Relaxed structures: Pnna BiTaO4(010) on P63mc AlN(11-20)

1 cell of BiTaO4(010) on 1 of AlN(11-20), with [001] along [0001]; the film is strained by +0.2% and −4.7% in the plane and +0.7% along its normal. The learned potential PET-MAD placed the film on the substrate, for up to three pairs of terminations. DFT then relaxed up to 6 Å on each side of the interface, with the rest of the substrate held and the rest of the film rigid, and the same atoms of each slab alone.

The strained slab of Pnna BiTaO4(010) alone (8 Bi, 32 O and 8 Ta atoms), relaxed in r2SCAN+rVV10:
48
Lattice="4.9718 0 0 0 5.3721 0 0 0 35.84" pbc="T T F"
Bi 4.958 0.555 6.67
O 0.841 4.042 7.136
O 1.864 1.236 7.22
O 4.266 2.035 8.27
O 3.771 4.929 8.314
Ta 0.238 3.595 8.886
Ta 2.596 0.981 8.989
O 1.768 2.65 9.597
O 1.215 5.249 9.614
O 4.366 3.745 10.72
O 3.476 1.062 10.794
Bi 0.124 0.231 11.931
Bi 2.783 2.917 11.937
O 4.36 2.068 13.102
O 3.518 4.754 13.1
O 1.475 0.949 14.2
O 1.432 3.636 14.201
Ta 0.205 2.384 14.884
Ta 2.701 5.071 14.887
O 4.069 0.811 15.569
O 3.812 3.498 15.567
O 1.032 2.134 16.686
O 1.874 4.823 16.685
Bi 0.299 0.305 17.849
Bi 2.607 2.986 17.854
O 1.873 1.149 19.02
O 1.036 3.838 19.022
O 3.941 2.291 20.115
O 3.935 4.975 20.118
Ta 2.692 0.838 20.805
Ta 0.214 3.523 20.802
O 1.556 2.387 21.491
O 1.347 5.075 21.493
O 3.527 1.095 22.599
O 4.354 3.777 22.602
Bi 0.124 0.231 23.766
Bi 2.783 2.917 23.771
O 4.476 2.167 24.835
O 3.458 4.795 24.902
O 1.775 1.407 26
O 1.174 4.081 26.047
Ta 0.271 2.511 26.659
Ta 2.721 5.288 26.686
O 4.291 0.825 27.14
O 3.58 3.42 27.262
O 0.949 2.57 28.482
O 2.183 5.159 28.569
Bi 2.725 3.271 29.182
